Relaxed structures from a DFT study of N on P's site at the antiphase boundary on (110) in InP (F-43m)

They can include metastable forms and reference structures, such as a clean host or a free molecule. Learned potentials proposed many of the starting structures, and made any amorphous part.

A guest at one site (In96NP95), relaxed in r2SCAN:
192
Lattice="0 11.8138 0 -12.5304 0 0 0 0 33.4291" pbc="T T T"
P -12.528 4.752 1.028
P -8.355 4.752 1.028
P -4.177 4.774 1.029
P -4.176 10.637 1.021
P -12.528 10.653 1.021
P -8.355 10.653 1.022
In -10.442 3.277 1.147
In -6.26 3.285 1.095
In -2.093 3.285 1.095
In -10.442 9.173 1.098
In -6.275 9.166 1.108
In -2.078 9.166 1.108
In -12.527 0.327 3.092
In -8.356 0.327 3.092
In -4.176 0.34 3.073
In -12.507 6.19 3.136
In -8.376 6.19 3.136
In -4.176 6.263 3.113
P -6.267 1.807 3.186
P -2.086 1.807 3.186
P -10.442 7.701 3.203
P -6.297 7.706 3.225
P -2.055 7.706 3.225
P -10.442 1.796 3.259
P -4.177 10.687 5.149
P -12.483 4.69 5.215
P -8.401 4.69 5.215
P -4.176 4.767 5.171
P -12.496 10.745 5.217
P -8.388 10.745 5.217
In -6.264 3.296 5.289
In -2.089 3.296 5.29
In -10.442 9.229 5.269
In -6.291 9.26 5.29
In -2.062 9.26 5.29
In -10.442 3.119 5.5
In -4.176 0.201 7.323
In -8.347 6.108 7.34
In -4.177 6.123 7.334
In -0.006 6.109 7.34
P -10.442 7.639 7.344
P -6.27 7.659 7.341
P -2.083 7.659 7.341
In -12.285 0.349 7.372
In -8.598 0.349 7.372
P -6.329 1.712 7.363
P -2.023 1.712 7.363
N -10.441 1.761 7.384
P -10.442 2.561 8.982
P -6.265 2.719 9.337
P -2.088 2.719 9.337
In -12.485 4.185 9.299
In -8.399 4.185 9.3
P -10.442 8.609 9.337
P -6.298 8.669 9.312
P -2.055 8.669 9.312
In -4.176 4.255 9.352
In -12.475 10.207 9.352
In -8.408 10.207 9.352
In -4.176 10.172 9.361
In -10.442 1.154 11.265
In -6.263 1.143 11.421
In -2.09 1.143 11.42
In -10.442 7.024 11.418
In -6.297 7.045 11.384
In -2.056 7.045 11.384
P -12.512 5.534 11.486
P -8.371 5.535 11.486
P -4.176 5.609 11.515
P -12.526 11.499 11.54
P -8.357 11.499 11.54
P -4.177 11.486 11.542
P -10.442 2.613 13.428
P -6.261 2.64 13.512
P -2.093 2.64 13.512
P -10.442 8.528 13.506
P -6.276 8.522 13.498
P -2.077 8.522 13.498
In -12.52 4.098 13.589
In -8.364 4.098 13.589
In -4.177 4.125 13.595
In -12.528 10.009 13.605
In -8.356 10.009 13.604
In -4.177 9.99 13.6
In -10.442 1.154 15.556
In -6.26 1.151 15.603
In -2.094 1.151 15.602
In -10.442 7.056 15.608
In -6.271 7.054 15.603
In -2.083 7.054 15.603
P -12.526 5.574 15.674
P -8.357 5.574 15.675
P -4.177 5.586 15.686
P -8.353 11.492 15.679
P -4.177 11.478 15.678
P 0 11.492 15.679
P -10.442 2.618 17.672
P -6.264 2.623 17.701
P -2.09 2.623 17.701
P -10.442 8.534 17.701
P -6.269 8.532 17.698
P -2.085 8.532 17.698
In -12.528 4.097 17.77
In -8.356 4.097 17.77
In -4.177 4.102 17.776
In -12.529 10.014 17.775
In -8.355 10.014 17.775
In -4.177 10.006 17.776
In -10.442 1.147 19.766
In -6.264 1.144 19.782
In -2.089 1.144 19.781
In -10.442 7.05 19.78
In -6.267 7.05 19.779
In -2.086 7.05 19.778
P -12.529 5.571 19.873
P -8.355 5.571 19.873
P -4.177 5.576 19.877
P -8.354 11.483 19.878
P -4.177 11.479 19.878
P 0.001 11.483 19.878
P -10.442 2.61 21.855
P -6.265 2.612 21.863
P -2.089 2.612 21.863
P -10.442 8.517 21.863
P -6.267 8.518 21.862
P -2.087 8.517 21.862
In -8.354 4.08 21.974
In -4.177 4.082 21.976
In 0 4.08 21.974
In -8.355 9.988 21.975
In -4.177 9.984 21.976
In 0.001 9.988 21.976
In -10.442 1.288 24.044
In -6.264 1.286 24.047
In -2.089 1.286 24.047
In -10.442 7.193 24.047
In -6.266 7.194 24.047
In -2.087 7.194 24.047
P -8.354 5.652 24.069
P -4.177 5.655 24.069
P 0.001 5.652 24.069
P -8.354 11.561 24.069
P -4.177 11.559 24.069
P 0 11.561 24.069
In -10.442 3.135 26.09
In -6.264 3.137 26.085
In -2.089 3.137 26.085
P -8.354 4.675 26.064
P -4.177 4.678 26.063
P 0 4.676 26.064
In -10.442 9.043 26.085
In -6.267 9.043 26.086
In -2.087 9.043 26.086
P -8.355 10.584 26.064
P -4.177 10.581 26.063
P 0.001 10.585 26.064
In -8.354 0.345 28.157
In -4.176 0.342 28.155
In 0.001 0.345 28.157
In -12.529 6.248 28.159
In -8.355 6.248 28.16
In -4.176 6.252 28.157
P -10.442 1.814 28.279
P -6.264 1.812 28.269
P -2.089 1.812 28.269
P -10.442 7.719 28.271
P -6.267 7.719 28.272
P -2.086 7.719 28.271
P -8.354 4.752 30.259
P -4.177 4.756 30.254
P 0.001 4.752 30.259
P -8.354 10.668 30.258
P -4.177 10.66 30.253
P 0.001 10.668 30.258
In -10.442 3.275 30.37
In -6.263 3.277 30.352
In -2.09 3.277 30.352
In -10.442 9.19 30.351
In -6.268 9.188 30.353
In -2.085 9.188 30.353
In -8.354 0.325 32.362
In -4.176 0.311 32.359
In 0.001 0.326 32.362
P -6.26 1.799 32.435
P -2.093 1.799 32.435
In -12.528 6.227 32.359
In -8.356 6.227 32.359
In -4.176 6.231 32.353
P -10.442 7.706 32.428
P -6.268 7.704 32.432
P -2.085 7.704 32.432
P -10.442 1.804 32.465

A guest at one site (In96NP95), relaxed in r2SCAN:
192
Lattice="0 11.8138 0 -12.5304 0 0 0 0 33.4291" pbc="T T T"
P -8.352 4.757 1.015
P -4.17 4.757 1.014
P -12.527 10.651 1.022
In -10.446 3.28 1.09
In -6.261 3.288 1.08
In -2.077 3.28 1.09
P -12.526 4.759 1.113
In -10.461 9.146 1.131
In -2.061 9.145 1.132
In -6.261 9.221 1.107
P -8.383 10.664 1.054
P -4.139 10.664 1.054
In -12.527 0.341 3.079
In -8.379 0.381 3.112
In -4.145 0.381 3.112
In -8.348 6.241 3.096
In -4.177 6.241 3.095
P -6.262 1.818 3.181
P -10.483 1.867 3.225
P -2.041 1.867 3.224
P -10.483 7.641 3.231
P -2.042 7.641 3.231
P -6.262 7.719 3.183
In -12.527 6.054 3.35
P -8.412 4.751 5.149
P -4.115 4.751 5.149
N -12.529 4.756 5.153
P -12.529 10.681 5.153
P -8.363 10.687 5.156
P -4.164 10.687 5.156
In -6.263 3.31 5.271
In -10.684 3.485 5.251
In -1.843 3.485 5.25
In -10.442 9.209 5.261
In -6.263 9.234 5.259
In -2.084 9.209 5.262
In 0.001 5.918 7.075
In -8.397 0.245 7.306
In -4.132 0.245 7.306
In 0.001 0.216 7.323
P -10.483 1.809 7.306
P -2.046 1.809 7.305
In -8.346 6.103 7.307
In -4.184 6.103 7.307
P -10.47 7.579 7.289
P -6.265 7.648 7.33
P -2.06 7.579 7.289
P -6.265 1.731 7.352
P -10.443 2.719 9.328
P -6.266 2.712 9.34
P -2.089 2.719 9.327
In -0.001 4.241 9.3
In -8.351 4.258 9.349
In -4.182 4.257 9.349
P -10.468 8.57 9.281
P -2.064 8.57 9.281
P -6.266 8.651 9.307
In -0.001 10.139 9.324
In -8.394 10.155 9.315
In -4.139 10.155 9.315
In -10.448 1.125 11.407
In -6.268 1.114 11.407
In -2.087 1.125 11.406
In -10.443 7.04 11.402
In -2.093 7.04 11.402
In -6.268 7.065 11.404
P -8.349 5.583 11.529
P -4.187 5.583 11.529
P -0.002 5.577 11.479
P -8.364 11.463 11.514
P -4.171 11.463 11.513
P -0.003 11.463 11.514
P -10.444 2.625 13.5
P -6.269 2.614 13.504
P -2.093 2.625 13.499
P -10.447 8.528 13.504
P -6.269 8.537 13.514
P -2.09 8.528 13.504
In -8.352 4.1 13.601
In -4.185 4.1 13.6
In -0.004 4.102 13.568
In -8.361 10.007 13.603
In -4.177 10.007 13.603
In -0.004 10.006 13.603
In -6.269 1.148 15.61
In -10.447 1.153 15.605
In -2.091 1.153 15.605
In -10.446 7.052 15.604
In -6.269 7.055 15.609
In -2.092 7.052 15.604
P -8.356 5.576 15.685
P -4.182 5.576 15.685
P -0.004 5.572 15.663
P -8.36 11.487 15.684
P -4.178 11.487 15.683
P -0.004 11.487 15.683
P -10.446 2.625 17.703
P -6.269 2.622 17.706
P -2.092 2.625 17.703
P -10.447 8.528 17.701
P -6.269 8.532 17.704
P -2.091 8.528 17.7
In -8.357 4.101 17.781
In -4.181 4.101 17.781
In -0.004 4.103 17.768
In -8.36 10.008 17.778
In -4.179 10.008 17.778
In -0.004 10.008 17.778
In -10.446 1.144 19.785
In -6.268 1.142 19.786
In -2.09 1.144 19.785
In -10.446 7.05 19.785
In -6.268 7.052 19.786
In -2.091 7.05 19.784
P -8.356 5.574 19.882
P -4.18 5.574 19.882
P -0.003 5.572 19.876
P -8.358 11.48 19.881
P -4.178 11.48 19.881
P -0.003 11.48 19.881
P -10.444 2.612 21.868
P -6.267 2.61 21.868
P -2.09 2.612 21.867
P -10.445 8.517 21.868
P -6.267 8.52 21.868
P -2.09 8.517 21.868
In -8.355 4.08 21.981
In -4.179 4.08 21.981
In -0.002 4.082 21.981
In -8.357 9.987 21.981
In -4.177 9.987 21.981
In -0.002 9.986 21.981
In -10.443 1.287 24.052
In -6.265 1.285 24.053
In -2.088 1.287 24.052
P -8.353 5.655 24.074
P -4.177 5.655 24.074
P 0 5.654 24.082
In -10.442 7.194 24.055
In -6.265 7.196 24.052
In -2.088 7.194 24.055
P -8.355 11.56 24.076
P -4.175 11.56 24.076
P 0 11.56 24.074
In -10.441 3.138 26.09
In -6.264 3.136 26.09
In -2.087 3.138 26.09
P -8.352 4.677 26.068
P -4.176 4.677 26.068
P 0.001 4.677 26.078
In -10.442 9.043 26.095
In -6.264 9.046 26.091
In -2.086 9.043 26.095
P -8.354 10.584 26.071
P -4.174 10.584 26.071
P 0.001 10.584 26.069
In -12.527 0.348 28.16
In -8.354 0.346 28.165
In -4.17 0.346 28.165
In -12.527 6.246 28.185
In -8.348 6.248 28.162
In -4.176 6.248 28.162
P -10.44 1.818 28.277
P -6.262 1.81 28.274
P -2.084 1.818 28.277
P -10.439 7.715 28.279
P -6.262 7.72 28.274
P -2.086 7.715 28.279
P -12.527 4.766 30.303
P -8.345 4.757 30.262
P -4.178 4.757 30.262
P -12.527 10.662 30.254
P -8.354 10.662 30.262
P -4.169 10.662 30.261
In -10.439 3.286 30.361
In -6.261 3.27 30.36
In -2.084 3.286 30.36
In -10.441 9.184 30.36
In -6.261 9.191 30.353
In -2.082 9.184 30.36
In -12.526 0.316 32.356
In -8.359 0.31 32.371
In -4.162 0.309 32.371
P -10.44 1.797 32.434
P -6.261 1.78 32.438
P -2.082 1.797 32.434
In -12.526 6.232 32.427
In -8.342 6.238 32.359
In -4.179 6.238 32.359
P -10.437 7.706 32.444
P -6.261 7.729 32.443
P -2.085 7.706 32.444

A guest at one site (In96NP95), relaxed in r2SCAN:
192
Lattice="0 11.8138 0 -12.5304 0 0 0 0 33.4291" pbc="T T T"
P -4.177 4.771 1.013
P -4.177 10.675 1.006
In -6.263 3.293 1.093
In -2.09 3.294 1.093
P -12.485 4.696 1.051
P -8.399 4.696 1.051
In -10.442 9.209 1.089
In -6.3 9.246 1.116
In -2.053 9.246 1.116
P -12.487 10.743 1.06
P -8.397 10.743 1.06
In -10.442 3.121 1.309
In -4.176 0.352 3.071
In -12.286 0.529 3.082
In -8.597 0.529 3.082
N -10.442 1.817 3.141
In -12.527 6.234 3.081
In -8.357 6.234 3.081
In -4.176 6.267 3.08
P -6.323 1.801 3.171
P -2.03 1.801 3.171
P -10.442 7.717 3.177
P -6.28 7.726 3.179
P -2.073 7.726 3.179
In -10.442 3.107 4.991
P -12.48 4.691 5.101
P -8.403 4.691 5.101
P -4.176 4.776 5.141
P -4.176 10.696 5.142
P -12.481 10.755 5.098
P -8.402 10.755 5.098
In -6.263 3.308 5.246
In -2.089 3.308 5.246
In -6.297 9.27 5.23
In -2.055 9.27 5.23
In -10.442 9.229 5.259
In -8.35 0.178 7.322
In -4.176 0.199 7.327
In -0.003 0.179 7.323
P -10.442 1.691 7.271
P -6.266 1.731 7.339
P -2.087 1.731 7.339
In -12.507 6.061 7.277
In -8.376 6.061 7.278
In -4.176 6.13 7.3
P -10.442 7.629 7.324
P -6.292 7.643 7.297
P -2.061 7.643 7.297
P -10.442 2.703 9.257
P -6.258 2.712 9.328
P -2.095 2.712 9.328
In -8.35 4.239 9.336
In -0.002 4.239 9.335
In -4.176 4.266 9.34
P -10.442 8.6 9.321
P -6.272 8.589 9.309
P -2.081 8.589 9.309
In -8.348 10.135 9.348
In -4.176 10.129 9.334
In -0.004 10.135 9.348
In -10.442 1.135 11.378
In -6.259 1.126 11.411
In -2.094 1.126 11.411
In -10.442 7.029 11.414
In -6.269 7.026 11.41
In -2.084 7.026 11.41
P -12.526 5.557 11.523
P -8.357 5.557 11.524
P -4.176 5.567 11.535
P -12.529 11.477 11.521
P -8.354 11.477 11.521
P -4.176 11.46 11.52
P -10.442 2.613 13.496
P -6.264 2.615 13.513
P -2.089 2.615 13.513
P -10.442 8.527 13.51
P -6.269 8.526 13.506
P -2.084 8.526 13.506
In -12.529 4.09 13.606
In -8.354 4.09 13.606
In -4.177 4.092 13.611
In -12.528 10.007 13.604
In -8.355 10.007 13.604
In -4.176 9.999 13.606
In -10.442 1.144 15.605
In -6.264 1.143 15.615
In -2.089 1.143 15.615
In -10.442 7.051 15.611
In -6.267 7.052 15.61
In -2.086 7.052 15.61
P -8.354 5.572 15.686
P -4.177 5.576 15.689
P 0.001 5.572 15.686
P -8.354 11.481 15.689
P -4.177 11.477 15.689
P 0 11.481 15.689
P -10.442 2.619 17.706
P -6.265 2.621 17.709
P -2.089 2.621 17.709
P -10.442 8.526 17.709
P -6.266 8.526 17.708
P -2.087 8.526 17.708
In -8.354 4.097 17.784
In -4.177 4.1 17.785
In 0 4.097 17.784
In -8.354 10.005 17.785
In -4.177 10.003 17.785
In 0.001 10.005 17.785
In -10.442 1.143 19.793
In -6.265 1.141 19.791
In -2.089 1.142 19.791
In -10.442 7.048 19.791
In -6.266 7.048 19.791
In -2.087 7.048 19.791
P -8.354 5.57 19.887
P -4.177 5.573 19.887
P 0 5.57 19.887
P -8.354 11.479 19.887
P -4.177 11.477 19.887
P 0 11.479 19.887
P -10.442 2.61 21.879
P -6.265 2.611 21.872
P -2.089 2.611 21.872
P -10.442 8.516 21.873
P -6.267 8.517 21.874
P -2.087 8.517 21.874
In -8.354 4.079 21.988
In -4.177 4.081 21.987
In 0 4.079 21.988
In -8.355 9.987 21.987
In -4.177 9.984 21.987
In 0.001 9.987 21.987
In -10.442 1.29 24.068
In -6.264 1.287 24.057
In -2.09 1.287 24.057
P -8.355 5.652 24.084
P -4.177 5.657 24.08
P 0.001 5.652 24.084
In -10.442 7.194 24.06
In -6.267 7.195 24.06
In -2.086 7.195 24.061
P -8.354 11.564 24.08
P -4.177 11.56 24.079
P 0 11.564 24.08
In -10.442 3.134 26.118
In -6.263 3.137 26.096
In -2.091 3.137 26.096
P -8.353 4.675 26.078
P -4.177 4.68 26.073
P 0 4.675 26.078
In -6.269 9.048 26.099
In -2.085 9.048 26.099
In -10.442 9.05 26.094
P -8.354 10.591 26.076
P -4.177 10.584 26.073
P 0.001 10.591 26.076
In -4.177 0.339 28.169
In -8.353 0.354 28.17
In 0 0.354 28.17
In -12.528 6.252 28.169
In -8.356 6.252 28.169
In -4.177 6.257 28.164
P -10.442 1.822 28.315
P -6.26 1.818 28.283
P -2.094 1.818 28.283
P -10.442 7.722 28.276
P -6.268 7.721 28.281
P -2.085 7.721 28.282
P -8.354 4.761 30.271
P -4.177 4.786 30.275
P 0.001 4.761 30.271
P -4.177 10.65 30.264
P -12.529 10.666 30.26
P -8.355 10.666 30.261
In -10.442 3.289 30.412
In -6.258 3.295 30.36
In -2.095 3.295 30.36
In -10.442 9.187 30.357
In -6.275 9.18 30.37
In -2.079 9.18 30.37
In -4.177 0.338 32.344
In -12.523 0.332 32.353
In -8.361 0.332 32.353
P -6.267 1.809 32.43
P -2.087 1.809 32.43
In -12.508 6.205 32.39
In -8.375 6.205 32.39
In -4.177 6.277 32.374
P -10.442 7.711 32.442
P -10.442 1.807 32.506
P -6.298 7.721 32.471
P -2.055 7.721 32.471

A guest at one site (In96NP95), relaxed in r2SCAN:
192
Lattice="0 11.8138 0 -12.5304 0 0 0 0 33.4291" pbc="T T T"
P -8.412 4.753 1
P -4.118 4.752 1
N 0 4.763 1.016
P -8.366 10.678 1.001
P -4.165 10.678 1.001
P 0 10.669 0.997
In -6.265 3.3 1.077
In -10.684 3.474 1.066
In -1.846 3.474 1.066
In -10.443 9.188 1.078
In -6.265 9.215 1.077
In -2.087 9.188 1.078
In 0 6.065 2.839
In -8.388 0.393 3.04
In -4.142 0.393 3.04
In 0 0.351 3.064
P -10.486 1.885 3.113
P -2.044 1.885 3.113
In -8.353 6.25 3.059
In -4.177 6.25 3.059
P -10.49 7.648 3.121
P -2.04 7.648 3.121
P -6.265 1.82 3.166
P -6.265 7.725 3.163
P -8.356 4.773 5.138
P -4.174 4.773 5.138
P 0 4.764 5.059
P -8.389 10.686 5.097
P -4.141 10.686 5.097
P 0.001 10.675 5.127
In -10.464 9.176 5.213
In -2.065 9.176 5.213
In -6.265 9.254 5.231
In -10.447 3.303 5.253
In -6.265 3.313 5.26
In -2.083 3.303 5.253
In -8.361 0.174 7.298
In -4.167 0.174 7.298
In 0.001 0.182 7.313
P -10.441 1.723 7.334
P -6.264 1.711 7.327
P -2.087 1.723 7.334
In -8.341 6.104 7.313
In -4.187 6.104 7.313
In 0.001 6.093 7.251
P -10.44 7.629 7.325
P -2.089 7.629 7.325
P -6.264 7.661 7.324
P -10.44 2.708 9.322
P -6.264 2.69 9.321
P -2.088 2.708 9.322
In -8.345 4.243 9.344
In -4.183 4.243 9.344
In 0.001 4.247 9.312
P -10.443 8.606 9.319
P -6.264 8.614 9.329
P -2.085 8.606 9.319
In -8.355 10.148 9.345
In -4.173 10.148 9.345
In 0.001 10.146 9.349
In -10.442 1.131 11.415
In -6.264 1.123 11.417
In -2.086 1.131 11.415
In -10.44 7.032 11.412
In -6.264 7.033 11.418
In -2.088 7.031 11.412
P -12.529 5.563 11.507
P -8.351 5.563 11.531
P -4.177 5.563 11.531
P -12.529 11.474 11.531
P -8.356 11.473 11.529
P -4.172 11.473 11.529
P -10.441 2.621 13.516
P -6.264 2.617 13.516
P -2.086 2.621 13.516
P -10.441 8.524 13.513
P -6.264 8.528 13.516
P -2.086 8.524 13.513
In -12.529 4.099 13.599
In -8.351 4.095 13.613
In -4.176 4.095 13.613
In -12.529 10.002 13.611
In -8.354 10.002 13.61
In -4.173 10.002 13.61
In -10.441 1.146 15.617
In -6.263 1.143 15.618
In -2.085 1.146 15.617
In -10.44 7.051 15.617
In -6.263 7.053 15.618
In -2.086 7.051 15.617
P -12.529 5.573 15.687
P -8.351 5.575 15.695
P -4.176 5.575 15.694
P -12.529 11.48 15.694
P -8.353 11.481 15.693
P -4.174 11.481 15.693
P -10.44 2.621 17.713
P -6.263 2.619 17.714
P -2.086 2.621 17.714
P -10.441 8.526 17.714
P -6.263 8.529 17.714
P -2.086 8.526 17.714
In -12.529 4.099 17.789
In -8.351 4.098 17.79
In -4.176 4.098 17.79
In -12.529 10.004 17.79
In -8.353 10.005 17.79
In -4.174 10.005 17.79
In -10.442 1.142 19.796
In -6.264 1.139 19.795
In -2.086 1.142 19.796
In -10.441 7.048 19.798
In -6.264 7.049 19.796
In -2.086 7.048 19.798
P -12.529 5.57 19.896
P -8.352 5.572 19.892
P -4.176 5.572 19.892
P -12.529 11.477 19.892
P -8.354 11.478 19.893
P -4.174 11.478 19.892
P -10.441 2.612 21.877
P -6.264 2.608 21.877
P -2.086 2.612 21.877
P -10.442 8.514 21.882
P -6.264 8.519 21.877
P -2.086 8.514 21.882
In -12.529 4.082 22.002
In -8.351 4.078 21.991
In -4.177 4.078 21.991
In -12.529 9.985 21.992
In -8.354 9.985 21.993
In -4.174 9.985 21.993
In -10.441 1.29 24.062
In -6.264 1.285 24.062
In -2.087 1.29 24.062
P -8.35 5.651 24.084
P -4.178 5.651 24.084
P 0.001 5.651 24.109
In -10.44 7.19 24.068
In -6.264 7.193 24.061
In -2.088 7.19 24.068
P -8.355 11.561 24.086
P -4.173 11.561 24.086
P 0.001 11.563 24.082
In -10.441 3.142 26.1
In -6.264 3.13 26.104
In -2.089 3.142 26.1
P -8.349 4.68 26.081
P -4.18 4.68 26.081
P 0.001 4.678 26.11
In -10.444 9.043 26.103
In -6.264 9.046 26.097
In -2.085 9.043 26.103
P -8.355 10.582 26.079
P -4.174 10.582 26.079
P 0.001 10.584 26.074
In -8.363 0.332 28.18
In -4.167 0.332 28.18
In 0.001 0.34 28.166
In -8.345 6.263 28.168
In -4.184 6.263 28.168
In 0 6.252 28.23
P -10.444 1.811 28.279
P -6.265 1.794 28.284
P -2.086 1.811 28.279
P -10.441 7.72 28.289
P -6.265 7.748 28.293
P -2.088 7.72 28.289
In -10.448 3.288 30.348
In -6.265 3.294 30.342
In -2.081 3.288 30.348
P -8.355 4.764 30.255
P -4.175 4.764 30.255
P -8.389 10.672 30.298
P -4.141 10.672 30.298
P 0 10.66 30.266
P 0 4.766 30.354
In -10.467 9.152 30.392
In -6.265 9.233 30.372
In -2.063 9.152 30.392
In 0 0.346 32.343
In -8.385 0.383 32.376
In -4.145 0.383 32.376
P -6.265 1.819 32.423
In -8.35 6.243 32.356
In -4.18 6.243 32.356
P -6.265 7.723 32.427
P -10.487 1.876 32.466
P -2.043 1.876 32.466
P -10.486 7.643 32.471
P -2.044 7.643 32.471
In 0 6.057 32.61
